Relaxed structures: P-6m2 MoP(0001) on Cm ScAl3N4(010) [wurtzite (11-20)]

6 cells of MoP(0001) on 1 of ScAl3N4(010), with [10-10] along [001]; the film is strained by +4.4% and +0.0% in the plane and −1.2% along its normal. The learned potential PET-MAD placed the film on the substrate, for up to three pairs of terminations. DFT then relaxed up to 6 Å on each side of the interface, with the rest of the substrate held and the rest of the film rigid, and the same atoms of each slab alone.

The strained slab of P-6m2 MoP(0001) alone (24 Mo and 24 P atoms), relaxed in r2SCAN+rVV10:
48
Lattice="5.592 0 0 0.0003 10.1111 0 0 0 24" pbc="T T F"
Mo 5.394 1.229 6.601
Mo 2.598 2.914 6.601
Mo 5.394 4.599 6.601
Mo 2.598 6.284 6.601
Mo 5.394 7.969 6.601
Mo 2.598 9.655 6.601
P 3.489 1.229 7.963
P 0.693 2.914 7.963
P 3.489 4.599 7.963
P 0.693 6.284 7.963
P 3.489 7.969 7.963
P 0.693 9.655 7.963
Mo 5.375 1.228 9.623
Mo 2.579 2.914 9.623
Mo 5.375 4.599 9.623
Mo 2.579 6.284 9.623
Mo 5.376 7.969 9.623
Mo 2.58 9.654 9.623
P 3.49 1.228 11.175
P 0.694 2.913 11.175
P 3.49 4.599 11.175
P 0.694 6.284 11.175
P 3.49 7.969 11.175
P 0.694 9.654 11.175
Mo 5.377 1.228 12.749
Mo 2.581 2.914 12.749
Mo 5.377 4.599 12.749
Mo 2.581 6.284 12.749
Mo 5.377 7.969 12.749
Mo 2.581 9.654 12.749
P 3.497 1.228 14.322
P 0.701 2.913 14.322
P 3.497 4.599 14.322
P 0.701 6.284 14.322
P 3.497 7.969 14.322
P 0.701 9.654 14.322
Mo 5.376 1.222 15.899
Mo 2.58 2.908 15.899
Mo 5.376 4.593 15.899
Mo 2.58 6.278 15.899
Mo 5.376 7.963 15.899
Mo 2.58 9.648 15.899
P 3.492 1.22 17.444
P 0.696 2.905 17.444
P 3.492 4.59 17.444
P 0.696 6.276 17.444
P 3.493 7.961 17.444
P 0.697 9.646 17.444

The interface (36 Al, 24 Mo, 48 N, 24 P and 12 Sc atoms), relaxed in r2SCAN+rVV10:
144
Lattice="5.592 0 0 0.0003 10.1111 0 0 0 44.8" pbc="T T F"
Sc 2.716 4.989 7.147
N 4.553 9.406 7.228
N 4.642 4.471 7.43
N 2.858 1.934 7.513
N 2.779 6.927 7.508
Al 3.014 0.13 7.597
Al 4.407 7.66 7.632
Al 4.484 2.709 7.724
N 1.727 4.414 8.841
Sc 0.026 10.06 8.823
Al 5.574 5.096 8.92
N 0.006 2.033 9.018
Al 1.829 2.548 8.968
N 0.002 7.06 8.975
Al 1.869 7.601 8.963
N 2.005 9.515 8.961
Sc 2.772 5.04 10.499
N 4.581 9.48 10.5
Al 2.841 0.035 10.568
N 2.82 2.008 10.572
Al 4.686 2.615 10.609
N 4.776 4.523 10.564
N 2.784 7.117 10.587
Al 4.636 7.603 10.593
N 0.002 2.079 12.153
Al 1.863 2.544 12.153
N 1.758 4.414 12.153
Al 0.037 5.108 12.153
N 0.039 7.068 12.153
Al 1.907 7.681 12.153
N 1.998 9.583 12.153
Sc 0.002 10.11 12.153
Al 2.833 0.052 13.754
N 2.835 2.012 13.754
Al 4.702 2.625 13.754
N 4.794 4.527 13.754
Sc 2.797 5.054 13.754
N 2.798 7.134 13.754
Al 4.659 7.6 13.754
N 4.554 9.47 13.754
N 0.002 2.079 15.355
Al 1.863 2.544 15.355
N 1.758 4.414 15.355
Al 0.037 5.108 15.355
N 0.039 7.068 15.355
Al 1.907 7.681 15.355
N 1.998 9.583 15.355
Sc 0.002 10.11 15.355
Al 2.833 0.052 16.955
N 2.835 2.012 16.955
Al 4.702 2.625 16.955
N 4.794 4.527 16.955
Sc 2.797 5.054 16.955
N 2.798 7.134 16.955
Al 4.659 7.6 16.955
N 4.554 9.47 16.955
N 0.002 2.079 18.556
Al 1.863 2.544 18.556
N 1.758 4.414 18.556
Al 0.037 5.108 18.556
N 0.039 7.068 18.556
Al 1.907 7.681 18.556
N 1.998 9.583 18.556
Sc 0.002 10.11 18.556
N 2.812 7.104 20.112
Al 4.65 7.608 20.096
Al 2.825 0.056 20.166
N 2.812 2.028 20.191
Al 4.697 2.617 20.168
N 4.79 4.508 20.159
Sc 2.788 5.026 20.212
N 4.55 9.492 20.156
N 0.06 7.059 21.587
Al 1.913 7.637 21.703
N 5.572 2.067 21.795
Al 1.831 2.564 21.796
Al 0.027 5.111 21.762
N 1.993 9.555 21.765
Sc 0.008 10.104 21.77
N 1.777 4.436 21.897
N 2.925 7.108 23.232
Al 4.724 7.604 23.174
Al 2.842 0.029 23.342
N 4.737 4.452 23.343
N 2.777 1.956 23.404
Al 4.631 2.575 23.39
N 4.557 9.481 23.359
Sc 2.78 5.057 23.572
N 0.314 6.976 24.375
Al 1.936 7.656 24.735
Al 0.052 5.24 24.799
N 5.478 1.911 25.002
Al 1.756 2.329 24.952
N 1.989 9.591 24.986
Sc 5.477 9.857 25.122
N 1.678 4.2 25.191
P 4.963 1.965 26.707
P 2.093 10.089 26.709
P 1.933 3.891 26.863
P 4.77 5.264 26.918
P 2.061 6.939 26.943
P 4.729 8.413 26.922
Mo 2.919 1.908 28.034
Mo 0.151 0.154 28.236
Mo 0.119 3.578 28.35
Mo 2.955 5.303 28.424
Mo 0.153 6.895 28.429
Mo 2.926 8.607 28.418
P 2.007 0.25 29.828
P 4.78 1.839 29.795
P 2.026 3.533 29.868
P 4.84 8.64 29.923
P 4.839 5.227 29.982
P 2.028 6.953 29.996
Mo 0.144 0.223 31.432
Mo 2.938 1.871 31.405
Mo 0.146 3.513 31.449
Mo 2.938 5.221 31.479
Mo 0.14 6.947 31.493
Mo 2.944 8.669 31.471
P 2.027 0.194 33.032
P 4.823 1.879 33.032
P 2.027 3.564 33.032
P 4.823 5.25 33.032
P 2.027 6.935 33.032
P 4.823 8.62 33.032
Mo 0.145 0.194 34.593
Mo 2.941 1.879 34.593
Mo 0.145 3.564 34.593
Mo 2.941 5.249 34.593
Mo 0.145 6.934 34.593
Mo 2.941 8.62 34.593
P 2.032 0.195 36.242
P 4.828 1.88 36.242
P 2.032 3.565 36.242
P 4.828 5.251 36.242
P 2.033 6.936 36.242
P 4.828 8.621 36.242
Mo 0.131 0.195 37.637
Mo 2.927 1.88 37.637
Mo 0.131 3.565 37.637
Mo 2.927 5.25 37.637
Mo 0.131 6.936 37.637
Mo 2.927 8.621 37.637

The strained slab of P-6m2 MoP(0001) alone (24 Mo and 24 P atoms), relaxed in r2SCAN+rVV10:
48
Lattice="5.592 0 0 0.0003 10.1111 0 0 0 24" pbc="T T F"
P 2.017 0.204 6.59
P 4.814 1.889 6.59
P 2.018 3.574 6.59
P 4.814 5.259 6.59
P 2.018 6.944 6.59
P 4.814 8.63 6.59
Mo 0.135 0.204 8.103
Mo 2.931 1.889 8.103
Mo 0.136 3.574 8.103
Mo 2.931 5.26 8.103
Mo 0.136 6.945 8.103
Mo 2.932 8.63 8.103
P 2.017 0.205 9.717
P 4.813 1.89 9.717
P 2.017 3.575 9.717
P 4.813 5.26 9.717
P 2.017 6.945 9.717
P 4.813 8.63 9.717
Mo 0.135 0.205 11.265
Mo 2.931 1.89 11.265
Mo 0.136 3.575 11.265
Mo 2.932 5.26 11.265
Mo 0.136 6.945 11.265
Mo 2.932 8.631 11.265
P 2.021 0.205 12.838
P 4.817 1.89 12.838
P 2.022 3.575 12.838
P 4.818 5.26 12.838
P 2.022 6.946 12.838
P 4.818 8.631 12.838
Mo 0.139 0.205 14.399
Mo 2.935 1.89 14.399
Mo 0.14 3.575 14.399
Mo 2.936 5.26 14.399
Mo 0.14 6.945 14.399
Mo 2.936 8.63 14.399
P 2.027 0.206 16.049
P 4.823 1.891 16.049
P 2.027 3.576 16.049
P 4.823 5.261 16.049
P 2.027 6.947 16.049
P 4.823 8.632 16.049
Mo 0.125 0.206 17.443
Mo 2.921 1.891 17.443
Mo 0.125 3.576 17.443
Mo 2.921 5.261 17.443
Mo 0.125 6.946 17.443
Mo 2.921 8.632 17.443
